Relaxed structures: P2/c GdTaO4(001) on Pnma CaZrO3(100)

3 cells of GdTaO4(001) on 2 of CaZrO3(100), with [010] along [001]; the film is strained by +3.7% and +2.0% in the plane and −1.8% along its normal. The learned potential PET-MAD placed the film on the substrate, for up to three pairs of terminations. DFT then relaxed up to 6 Å on each side of the interface, with the rest of the substrate held and the rest of the film rigid, and the same atoms of each slab alone.

The interface (28 Ca, 21 Gd, 168 O, 21 Ta and 28 Zr atoms), relaxed in r2SCAN+rVV10:
266
Lattice="5.572 0 0 0 15.9971 0 0 0 51.2" pbc="T T F"
O 3.696 0.136 6.703
O 3.696 3.867 6.697
O 3.696 8.135 6.703
O 3.696 11.866 6.697
O 0.54 2.001 7.193
O 0.54 9.999 7.193
Ca 2.909 6.001 7.376
Ca 2.909 13.999 7.376
Zr 5.404 0.099 7.615
Zr 5.404 3.903 7.612
Zr 5.404 8.098 7.615
Zr 5.404 11.901 7.612
Ca 2.717 2.005 7.653
O 5.246 6 7.656
Ca 2.717 10.004 7.653
O 5.246 13.998 7.656
O 1.7 4.42 8.679
O 1.697 7.573 8.683
O 1.7 12.419 8.679
O 1.697 15.572 8.683
O 4.57 0.414 9.379
O 4.569 3.583 9.375
O 4.57 8.413 9.379
O 4.569 11.582 9.375
O 2.192 2 10.143
Ca 0.105 6 10.102
O 2.192 9.998 10.143
Ca 0.105 13.998 10.102
Zr 2.747 0.003 10.397
Zr 2.748 3.997 10.397
Zr 2.747 8.002 10.397
Zr 2.748 11.995 10.397
O 3.389 5.998 10.592
O 3.389 13.997 10.592
Ca 5.497 2.001 10.787
Ca 5.497 9.999 10.787
O 1.116 4.466 11.587
O 1.117 7.531 11.589
O 1.116 12.465 11.587
O 1.117 15.529 11.589
O 3.882 0.454 12.153
O 3.882 3.545 12.153
O 3.882 8.453 12.153
O 3.882 11.544 12.153
Ca 2.711 5.999 13.002
Ca 2.711 13.998 13.002
O 0.597 2 13.065
O 0.597 9.998 13.065
Zr 0 0 13.304
Zr 0 3.999 13.304
Zr 0 7.999 13.304
Zr 0 11.998 13.304
O 4.975 5.999 13.543
O 4.975 13.998 13.543
Ca 2.861 2 13.606
Ca 2.861 9.998 13.606
O 1.69 4.454 14.454
O 1.69 7.544 14.454
O 1.69 12.452 14.454
O 1.69 15.543 14.454
O 4.475 0.454 15.036
O 4.475 3.545 15.036
O 4.475 8.453 15.036
O 4.475 11.544 15.036
O 2.189 2 15.948
Ca 0.075 5.999 15.885
O 2.189 9.998 15.948
Ca 0.075 13.998 15.885
Zr 2.786 0 16.186
Zr 2.786 3.999 16.186
Zr 2.786 7.999 16.186
Zr 2.786 11.998 16.186
O 3.383 5.999 16.425
O 3.383 13.998 16.425
Ca 5.497 2 16.488
Ca 5.497 9.998 16.488
O 1.096 4.454 17.337
O 1.096 7.544 17.337
O 1.096 12.452 17.337
O 1.096 15.543 17.337
O 3.882 0.454 17.918
O 3.882 3.545 17.918
O 3.882 8.453 17.918
O 3.882 11.544 17.918
O 0.597 2 18.83
Ca 2.711 5.999 18.767
O 0.597 9.998 18.83
Ca 2.711 13.998 18.767
Zr 0 0 19.069
Zr 0 3.999 19.069
Zr 0 7.999 19.069
Zr 0 11.998 19.069
O 4.975 5.999 19.308
O 4.975 13.998 19.308
Ca 2.861 2 19.371
Ca 2.861 9.998 19.371
O 1.69 4.454 20.22
O 1.69 7.544 20.22
O 1.69 12.452 20.22
O 1.69 15.543 20.22
O 4.451 0.448 20.777
O 4.471 3.541 20.784
O 4.469 8.483 20.793
O 4.489 11.542 20.814
Ca 0.083 6.006 21.614
Ca 0.095 13.999 21.639
O 2.2 2.005 21.696
O 2.216 10.015 21.831
Zr 2.778 3.995 21.92
Zr 2.81 7.983 21.957
Zr 2.834 12.039 21.973
Zr 2.797 15.991 21.983
O 3.396 5.998 22.127
Ca 5.508 1.972 22.157
O 3.414 14.016 22.238
Ca 5.497 9.98 22.298
O 1.056 7.58 23.039
O 1.038 15.597 23.02
O 1.076 4.512 23.085
O 1.135 12.458 23.127
O 3.872 0.514 23.693
O 3.783 3.644 23.681
O 3.878 8.336 23.713
O 3.959 11.575 23.695
O 0.534 2.065 24.374
Ca 2.786 5.828 24.472
O 0.419 9.925 24.733
Zr 0.059 0.069 24.773
Zr 5.555 3.999 24.785
Zr 0.076 7.874 24.814
Zr 0.1 12.088 24.841
Ca 2.798 14.046 24.825
Ca 2.768 10.022 24.886
Ca 2.709 2.098 25.017
O 5.125 14.075 25.084
O 4.936 5.931 25.185
O 1.859 0.018 25.714
O 1.761 7.257 25.801
O 1.79 11.945 25.932
O 1.531 4.304 26.038
O 4.255 3.271 26.427
O 5.127 0.767 26.806
O 4.829 11.899 26.841
O 5.04 7.983 26.884
O 2.798 9.5 27.078
O 2.959 14.209 27.166
Gd 0.955 5.992 27.382
Gd 1.126 10.787 27.844
Ta 4.486 2.204 27.932
Gd 1.379 15.795 27.878
Ta 3.723 8.314 28.139
Ta 4.069 13.097 28.067
O 2.983 1.303 28.543
O 2.848 6.662 28.497
O 2.835 11.947 28.859
O 5.083 14.538 29.048
O 4.896 3.708 29.192
O 4.893 9.409 29.241
O 0.206 1.39 29.254
O 5.429 6.875 29.309
O 0.008 12.137 29.38
O 2.026 4.073 29.64
O 2.073 9.192 29.573
O 2.146 14.665 29.769
Gd 3.751 5.453 30.366
Gd 3.853 0.198 30.547
Ta 0.853 2.939 30.462
Ta 0.736 8.132 30.485
Ta 0.831 13.543 30.514
Gd 3.842 10.889 30.62
O 2.023 1.63 31.237
O 1.966 6.935 31.225
O 2.008 12.332 31.339
O 4.911 1.803 31.827
O 0.143 4.188 31.798
O 4.881 7.147 31.824
O 0.141 9.513 31.795
O 0.092 14.878 31.753
O 4.942 12.488 31.856
O 3.059 4.421 32.354
O 3.059 9.754 32.354
O 3.059 15.086 32.354
Gd 1.206 0.521 33.107
Ta 4.213 3.13 33.109
Gd 1.206 5.854 33.107
Ta 4.213 8.462 33.109
Gd 1.206 11.186 33.107
Ta 4.213 13.795 33.109
O 2.975 1.94 33.868
O 2.975 7.272 33.868
O 2.975 12.605 33.868
O 0.056 2.135 34.391
O 4.947 4.519 34.406
O 0.056 7.467 34.391
O 4.947 9.852 34.406
O 0.056 12.8 34.391
O 4.947 15.184 34.406
O 2.027 4.712 34.934
O 2.027 10.044 34.934
O 2.027 15.376 34.934
Gd 3.798 0.796 35.695
Ta 0.785 3.523 35.69
Gd 3.798 6.129 35.695
Ta 0.785 8.855 35.69
Gd 3.798 11.461 35.695
Ta 0.785 14.188 35.69
O 1.94 2.234 36.448
O 1.94 7.567 36.448
O 1.94 12.899 36.448
O 4.861 2.463 36.98
O 0.133 4.834 37.01
O 4.861 7.795 36.98
O 0.133 10.166 37.01
O 4.861 13.128 36.98
O 0.133 15.498 37.01
O 3.059 5.063 37.548
O 3.059 10.396 37.548
O 3.059 15.728 37.548
Gd 1.206 1.163 38.301
Ta 4.213 3.772 38.303
Gd 1.206 6.496 38.301
Ta 4.213 9.104 38.303
Gd 1.206 11.828 38.301
Ta 4.213 14.437 38.303
O 2.975 2.582 39.062
O 2.975 7.914 39.062
O 2.975 13.247 39.062
O 4.944 5.159 39.545
O 4.944 10.491 39.545
O 4.944 15.823 39.545
O 0.045 2.772 39.618
O 0.045 8.104 39.618
O 0.045 13.437 39.618
O 2.027 0.02 40.104
O 2.027 5.353 40.104
O 2.027 10.685 40.104
Gd 3.825 1.45 40.895
Ta 0.782 4.183 40.87
Gd 3.825 6.783 40.895
Ta 0.782 9.515 40.87
Gd 3.825 12.115 40.895
Ta 0.782 14.848 40.87
O 2.013 2.924 41.626
O 2.013 8.256 41.626
O 2.013 13.588 41.626
O 0.001 0.214 41.998
O 0.001 5.546 41.998
O 0.001 10.879 41.998
O 4.996 3.016 42.341
O 4.996 8.348 42.341
O 4.996 13.68 42.341
O 2.898 0.44 42.751
O 2.898 5.773 42.751
O 2.898 11.105 42.751
Gd 1.217 1.733 43.346
Gd 1.217 7.065 43.346
Gd 1.217 12.398 43.346
Ta 3.99 4.338 43.45
Ta 3.99 9.671 43.45
Ta 3.99 15.003 43.45
O 2.769 3.198 44.253
O 2.769 8.53 44.253
O 2.769 13.863 44.253
O 5.152 5.105 44.59
O 5.152 10.437 44.59
O 5.152 15.77 44.59

The strained slab of P2/c GdTaO4(001) alone (21 Gd, 84 O and 21 Ta atoms), relaxed in r2SCAN+rVV10:
126
Lattice="5.572 0 0 0 15.9971 0 0 0 32" pbc="T T F"
O 5.18 7.333 7.088
O 5.311 1.751 7.154
O 5.242 12.448 7.155
O 2.962 3.746 7.476
O 2.818 9.171 7.454
O 2.9 14.435 7.459
Ta 4.151 2.573 8.278
Gd 1.319 5.242 8.33
Ta 4.03 8.028 8.263
Gd 1.213 10.636 8.298
Ta 4.087 13.274 8.278
Gd 1.265 15.945 8.292
O 2.965 1.218 8.944
O 2.958 6.564 8.939
O 2.919 11.91 8.959
O 5.11 3.951 9.379
O 5.043 9.333 9.381
O 5.075 14.64 9.366
O 0.037 1.462 9.739
O 0.055 6.8 9.702
O 0.004 12.147 9.739
O 2.092 4.072 10.092
O 2.058 9.404 10.072
O 2.069 14.743 10.08
Gd 3.879 0.188 10.838
Gd 3.896 5.539 10.83
Ta 0.827 8.177 10.84
Gd 3.861 10.868 10.838
Ta 0.823 13.525 10.849
Ta 0.831 2.852 10.859
O 2.074 1.675 11.616
O 2.071 7.011 11.616
O 2.058 12.349 11.621
O 0.12 4.216 12.109
O 0.112 9.539 12.108
O 0.112 14.884 12.105
O 4.971 1.833 12.197
O 4.964 7.156 12.194
O 4.961 12.497 12.203
O 3.088 4.451 12.701
O 3.088 9.783 12.701
O 3.088 15.116 12.701
Gd 1.235 0.551 13.454
Ta 4.242 3.16 13.456
Gd 1.235 5.884 13.454
Ta 4.242 8.492 13.456
Gd 1.235 11.216 13.454
Ta 4.242 13.824 13.456
O 3.004 1.97 14.214
O 3.004 7.302 14.214
O 3.004 12.635 14.214
O 0.085 2.165 14.737
O 0.085 7.497 14.737
O 0.085 12.83 14.737
O 4.977 4.549 14.752
O 4.977 9.882 14.752
O 4.977 15.214 14.752
O 2.056 4.741 15.28
O 2.056 10.074 15.28
O 2.056 15.406 15.28
Gd 3.828 0.826 16.041
Ta 0.815 3.553 16.036
Gd 3.828 6.159 16.041
Ta 0.815 8.885 16.036
Gd 3.828 11.491 16.041
Ta 0.815 14.218 16.036
O 1.969 2.264 16.794
O 1.969 7.596 16.794
O 1.969 12.929 16.794
O 4.891 2.493 17.326
O 4.891 7.825 17.326
O 4.891 13.158 17.326
O 0.163 4.863 17.357
O 0.163 10.196 17.357
O 0.163 15.528 17.357
O 3.088 5.093 17.895
O 3.088 10.425 17.895
O 3.088 15.758 17.895
Gd 1.235 1.193 18.648
Ta 4.242 3.802 18.65
Gd 1.235 6.526 18.648
Ta 4.242 9.134 18.65
Gd 1.235 11.858 18.648
Ta 4.242 14.466 18.65
O 3.004 2.612 19.408
O 3.004 7.944 19.408
O 3.004 13.277 19.408
O 4.974 5.188 19.892
O 4.974 10.521 19.892
O 4.974 15.853 19.892
O 0.074 2.802 19.965
O 0.074 8.134 19.965
O 0.074 13.466 19.965
O 2.056 0.05 20.45
O 2.056 5.382 20.45
O 2.056 10.715 20.45
Gd 3.854 1.48 21.241
Ta 0.811 4.213 21.216
Gd 3.854 6.813 21.241
Ta 0.811 9.545 21.216
Gd 3.854 12.145 21.241
Ta 0.811 14.877 21.216
O 2.042 2.953 21.972
O 2.042 8.286 21.972
O 2.042 13.618 21.972
O 0.03 0.244 22.344
O 0.03 5.576 22.344
O 0.03 10.908 22.344
O 5.026 3.045 22.687
O 5.026 8.378 22.687
O 5.026 13.71 22.687
O 2.927 0.47 23.098
O 2.927 5.803 23.098
O 2.927 11.135 23.098
Gd 1.246 1.763 23.692
Gd 1.246 7.095 23.692
Gd 1.246 12.427 23.692
Ta 4.02 4.368 23.797
Ta 4.02 9.7 23.797
Ta 4.02 15.033 23.797
O 2.798 3.228 24.599
O 2.798 8.56 24.599
O 2.798 13.892 24.599
O 5.181 5.135 24.936
O 5.181 10.467 24.936
O 5.181 15.799 24.936
